Relaxed structures: Pm-3m YbIn(100) on F-43m BeTe(100)

5 cells of YbIn(100) on 4 of BeTe(100), with [02-1] along [01-1]; the film is strained by −4.6% and −4.6% in the plane and +7.7% along its normal. The learned potential PET-MAD placed the film on the substrate, for up to three pairs of terminations. DFT then relaxed up to 6 Å on each side of the interface, with the rest of the substrate held and the rest of the film rigid, and the same atoms of each slab alone.

The interface (28 Be, 20 In, 28 Te and 20 Yb atoms), relaxed in r2SCAN+rVV10:
96
Lattice="0 7.983 0 -7.983 0 0 0 0 48" pbc="T T F"
Te -1.994 0.2 7.068
Te -1.991 3.789 7.065
Te -5.985 4.192 7.068
Te -5.982 7.781 7.065
Be -5.907 1.995 7.311
Be -1.915 5.987 7.311
Be -7.98 0.01 8.53
Be -7.979 3.984 8.533
Be -3.988 4.002 8.53
Be -3.988 7.975 8.533
Te -7.968 1.995 9.989
Te -4.006 1.998 9.979
Te -3.977 5.987 9.989
Te -0.015 5.99 9.979
Be -5.987 1.996 11.386
Be -1.996 1.996 11.386
Be -5.987 5.987 11.386
Be -1.996 5.987 11.386
Te -5.987 0 12.797
Te -1.996 0 12.797
Te -5.987 3.991 12.797
Te -1.996 3.991 12.797
Be -3.991 0 14.208
Be 0 0 14.208
Be -3.991 3.991 14.208
Be 0 3.991 14.208
Te -3.991 1.996 15.619
Te 0 1.996 15.619
Te -3.991 5.987 15.619
Te 0 5.987 15.619
Be -5.987 1.996 17.03
Be -1.996 1.996 17.03
Be -5.987 5.987 17.03
Be -1.996 5.987 17.03
Te -5.987 0 18.442
Te -1.996 0 18.442
Te -5.987 3.991 18.442
Te -1.996 3.991 18.442
Be -7.979 0.011 19.848
Be -3.996 3.982 19.847
Be -7.974 4.003 19.855
Be -4 7.974 19.856
Te -7.973 2.004 21.258
Te -4 1.99 21.258
Te -7.967 6.011 21.272
Te -4.006 5.966 21.272
Be -1.994 1.997 22.636
Be -1.995 5.988 22.644
Be -5.986 1.998 22.67
Be -5.986 5.988 22.722
Te -2.067 4.005 24.063
Te -1.927 7.972 24.062
Te -5.909 0.044 24.18
Te -6.067 3.951 24.183
Be -3.743 0.84 25.482
Be -0.251 3.155 25.484
Yb -7.864 5.909 25.786
Yb -4.123 6.073 25.804
Yb -5.988 1.994 26.587
Yb -1.069 0.676 26.872
Yb -2.926 3.318 26.871
In -3.781 0.638 28.213
In -0.213 3.358 28.209
In -1.993 5.987 28.297
In -5.372 4.614 28.393
In -6.606 7.352 28.387
Yb -1.174 0.478 30.331
Yb -5.99 1.993 30.336
Yb -2.82 3.509 30.329
Yb -7.639 5.242 30.604
Yb -4.338 6.728 30.602
In -3.594 1.195 32.476
In -0.401 2.792 32.476
In -5.191 4.388 32.476
In -1.998 5.985 32.476
In -6.787 7.582 32.476
Yb -1.199 0.397 34.49
Yb -5.989 1.994 34.49
Yb -2.796 3.59 34.49
Yb -7.586 5.187 34.49
Yb -4.393 6.783 34.49
In -3.594 1.196 36.614
In -0.401 2.793 36.614
In -5.191 4.389 36.614
In -1.998 5.986 36.614
In -6.787 7.583 36.614
Yb -1.198 0.398 38.677
Yb -5.987 1.994 38.677
Yb -2.794 3.591 38.677
Yb -7.584 5.187 38.677
Yb -4.391 6.784 38.677
In -3.594 1.195 40.748
In -0.401 2.792 40.748
In -5.191 4.388 40.748
In -1.998 5.985 40.748
In -6.788 7.581 40.748

The strained slab of Pm-3m YbIn(100) alone (20 In and 20 Yb atoms), relaxed in r2SCAN+rVV10:
40
Lattice="0 7.983 0 -7.983 0 0 0 0 28" pbc="T T F"
Yb -1.207 0.406 7.029
Yb -5.987 1.994 6.998
Yb -2.793 3.591 7.048
Yb -7.593 5.197 7.02
Yb -4.393 6.774 7.026
In -3.609 1.191 8.975
In -0.384 2.795 8.974
In -5.205 4.382 8.973
In -1.996 5.994 8.978
In -6.787 7.592 8.971
Yb -1.203 0.403 11.011
Yb -5.99 1.994 11.021
Yb -2.796 3.591 11.005
Yb -7.589 5.193 11.014
Yb -4.396 6.78 11.012
In -3.596 1.197 13.046
In -0.403 2.794 13.046
In -5.193 4.391 13.046
In -2 5.987 13.046
In -6.79 7.584 13.046
Yb -1.202 0.399 15.061
Yb -5.991 1.996 15.061
Yb -2.798 3.592 15.061
Yb -7.588 5.189 15.061
Yb -4.395 6.785 15.061
In -3.596 1.198 17.185
In -0.403 2.795 17.185
In -5.193 4.392 17.185
In -2 5.988 17.185
In -6.79 7.585 17.185
Yb -1.2 0.4 19.248
Yb -5.99 1.996 19.248
Yb -2.796 3.593 19.248
Yb -7.586 5.19 19.248
Yb -4.393 6.786 19.248
In -3.597 1.197 21.318
In -0.403 2.794 21.318
In -5.193 4.39 21.318
In -2 5.987 21.318
In -6.79 7.583 21.318

The interface (28 Be, 20 In, 28 Te and 20 Yb atoms), relaxed in r2SCAN+rVV10:
96
Lattice="0 7.983 0 -7.983 0 0 0 0 50.4" pbc="T T F"
Te -1.99 3.984 6.99
Te -5.982 7.976 6.99
Be -7.43 0 8.748
Be -3.439 3.992 8.748
Be -4.538 0.002 8.755
Be -0.546 3.994 8.755
Te -3.99 1.999 10.002
Te 0 1.996 10
Te -7.981 5.991 10.002
Te -3.992 5.988 10
Be -5.987 2.022 11.425
Be -1.995 1.972 11.426
Be -5.987 5.963 11.426
Be -1.996 6.014 11.425
Te -5.987 0 12.828
Te -1.996 0 12.828
Te -5.987 3.991 12.828
Te -1.996 3.991 12.828
Be -3.991 0 14.239
Be 0 0 14.239
Be -3.991 3.991 14.239
Be 0 3.991 14.239
Te -3.991 1.996 15.65
Te 0 1.996 15.65
Te -3.991 5.987 15.65
Te 0 5.987 15.65
Be -5.987 1.996 17.062
Be -1.996 1.996 17.062
Be -5.987 5.987 17.062
Be -1.996 5.987 17.062
Te -5.987 0 18.473
Te -1.996 0 18.473
Te -5.987 3.991 18.473
Te -1.996 3.991 18.473
Be -3.991 0 19.884
Be 0 0 19.884
Be -3.991 3.991 19.884
Be 0 3.991 19.884
Te -7.977 2.001 21.291
Te -3.999 2.019 21.348
Te -4.003 5.974 21.282
Te -0.006 5.986 21.312
Be -1.948 2.018 22.725
Be -5.962 5.989 22.718
Be -2.044 5.995 22.704
Be -6.038 2.008 22.765
Te -1.964 0.011 24.103
Te -5.926 7.972 24.13
Te -6.144 4.028 24.233
Te -1.986 4.005 24.199
Be -4.069 3.939 25.42
Be -3.913 0.241 25.547
Be -0.169 5.153 25.52
Be -7.92 7.494 25.45
Te -3.851 5.951 26.795
Te -7.901 1.381 27.098
Yb -6.397 4.087 27.744
Yb -2.583 2.656 27.913
Yb -1.053 6.737 28.161
Yb -5.345 0.276 28.323
Yb -3.811 5.448 29.695
In -1.038 4.317 30.315
In -2.904 0.271 30.418
In -4.864 2.714 30.431
In -6.66 6.2 30.437
In -7.913 1.395 30.751
Yb -5.486 0.471 32.635
Yb -0.861 6.93 32.646
Yb -2.334 2.336 32.699
Yb -7.022 3.783 32.732
Yb -3.957 5.367 32.819
In -7.922 1.388 34.753
In -4.729 2.985 34.753
In -1.536 4.581 34.753
In -6.326 6.178 34.753
In -3.133 7.774 34.753
Yb -5.528 0.59 36.767
Yb -2.334 2.186 36.767
Yb -7.124 3.783 36.767
Yb -3.931 5.38 36.767
Yb -0.738 6.976 36.767
In -7.922 1.389 38.891
In -4.729 2.986 38.891
In -1.536 4.582 38.891
In -6.326 6.179 38.891
In -3.133 7.776 38.891
Yb -5.526 0.591 40.954
Yb -2.333 2.187 40.954
Yb -7.122 3.784 40.954
Yb -3.929 5.38 40.954
Yb -0.736 6.977 40.954
In -7.923 1.388 43.024
In -4.729 2.984 43.024
In -1.536 4.581 43.024
In -6.326 6.178 43.024
In -3.133 7.774 43.024

The interface (28 Be, 20 In, 28 Te and 20 Yb atoms), relaxed in r2SCAN+rVV10:
96
Lattice="0 7.983 0 -7.983 0 0 0 0 48" pbc="T T F"
Te -1.994 0.2 6.867
Te -1.991 3.789 6.865
Te -5.985 4.192 6.867
Te -5.982 7.781 6.865
Be -5.907 1.995 7.11
Be -1.915 5.987 7.11
Be -7.98 0.01 8.33
Be -7.979 3.984 8.332
Be -3.988 4.002 8.33
Be -3.988 7.975 8.332
Te -7.968 1.995 9.788
Te -4.006 1.998 9.779
Te -3.977 5.987 9.788
Te -0.015 5.99 9.779
Be -5.987 1.996 11.185
Be -1.996 1.996 11.185
Be -5.987 5.987 11.185
Be -1.996 5.987 11.185
Te -5.987 0 12.597
Te -1.996 0 12.597
Te -5.987 3.991 12.597
Te -1.996 3.991 12.597
Be -3.991 0 14.008
Be 0 0 14.008
Be -3.991 3.991 14.008
Be 0 3.991 14.008
Te -3.991 1.996 15.419
Te 0 1.996 15.419
Te -3.991 5.987 15.419
Te 0 5.987 15.419
Be -5.987 1.996 16.83
Be -1.996 1.996 16.83
Be -5.987 5.987 16.83
Be -1.996 5.987 16.83
Te -5.987 0 18.241
Te -1.996 0 18.241
Te -5.987 3.991 18.241
Te -1.996 3.991 18.241
Be -3.991 3.991 19.644
Be 0 3.991 19.65
Be -3.992 -0.001 19.653
Be 0 -0.001 19.656
Te -7.981 2.001 21.069
Te -3.997 2.003 21.058
Te -3.986 5.979 21.057
Te -0.002 5.981 21.069
Be -2.011 1.958 22.461
Be -5.974 2.085 22.479
Be -2.008 5.898 22.477
Be -5.971 6.022 22.46
Te -6.049 0.052 23.854
Te -1.977 3.917 23.913
Te -6.005 4.067 23.917
Te -1.928 7.928 23.858
Be -3.989 7.977 25.088
Be -0.001 4.001 25.32
In -3.988 4.012 26.11
In -7.278 2.03 26.731
In -0.725 5.974 26.723
In -2.128 0.754 26.762
In -5.874 7.257 26.756
Yb -1.638 3.32 28.443
Yb -6.361 4.688 28.437
Yb -4.696 1.654 28.528
Yb -3.303 6.353 28.526
Yb -0.006 0.009 28.993
In -2.494 0.844 30.64
In -7.193 2.514 30.594
In -4 4.004 30.606
In -0.803 5.493 30.595
In -5.502 7.162 30.641
Yb -0.007 0.012 32.679
Yb -4.797 1.608 32.679
Yb -1.604 3.205 32.679
Yb -6.393 4.801 32.679
Yb -3.2 6.398 32.679
In -2.402 0.81 34.693
In -7.192 2.406 34.693
In -3.998 4.003 34.693
In -0.805 5.6 34.693
In -5.595 7.196 34.693
Yb -0.007 0.009 36.817
Yb -4.796 1.605 36.817
Yb -1.603 3.202 36.817
Yb -6.393 4.798 36.817
Yb -3.2 6.395 36.817
In -2.401 0.809 38.992
In -7.191 2.406 38.992
In -3.998 4.003 38.992
In -0.805 5.599 38.992
In -5.594 7.196 38.992
Yb -0.005 0.008 41.002
Yb -4.795 1.605 41.002
Yb -1.602 3.201 41.002
Yb -6.392 4.798 41.002
Yb -3.199 6.394 41.002

The strained slab of Pm-3m YbIn(100) alone (20 In and 20 Yb atoms), relaxed in r2SCAN+rVV10:
40
Lattice="0 7.983 0 -7.983 0 0 0 0 28" pbc="T T F"
In -2.4 0.809 6.921
In -7.177 2.422 6.92
In -3.992 4 6.931
In -0.798 5.604 6.925
In -5.583 7.179 6.923
Yb -4.798 1.602 8.93
Yb -1.592 3.195 8.932
Yb -6.388 4.809 8.941
Yb -3.183 6.4 8.939
Yb -7.981 0.015 8.95
In -2.403 0.814 10.982
In -7.18 2.414 10.981
In -3.989 3.999 10.976
In -0.8 5.591 10.983
In -5.579 7.196 10.982
Yb -7.981 0.011 13.04
Yb -4.788 1.608 13.04
Yb -1.595 3.204 13.04
Yb -6.385 4.801 13.04
Yb -3.192 6.398 13.04
In -2.393 0.81 15.055
In -7.183 2.406 15.055
In -3.99 4.003 15.055
In -0.797 5.599 15.055
In -5.587 7.196 15.055
Yb -7.981 0.008 17.179
Yb -4.788 1.605 17.179
Yb -1.595 3.202 17.179
Yb -6.385 4.798 17.179
Yb -3.191 6.395 17.179
In -2.393 0.809 19.354
In -7.183 2.406 19.354
In -3.989 4.002 19.354
In -0.796 5.599 19.354
In -5.586 7.196 19.354
Yb -7.98 0.008 21.364
Yb -4.787 1.604 21.364
Yb -1.593 3.201 21.364
Yb -6.383 4.797 21.364
Yb -3.19 6.394 21.364
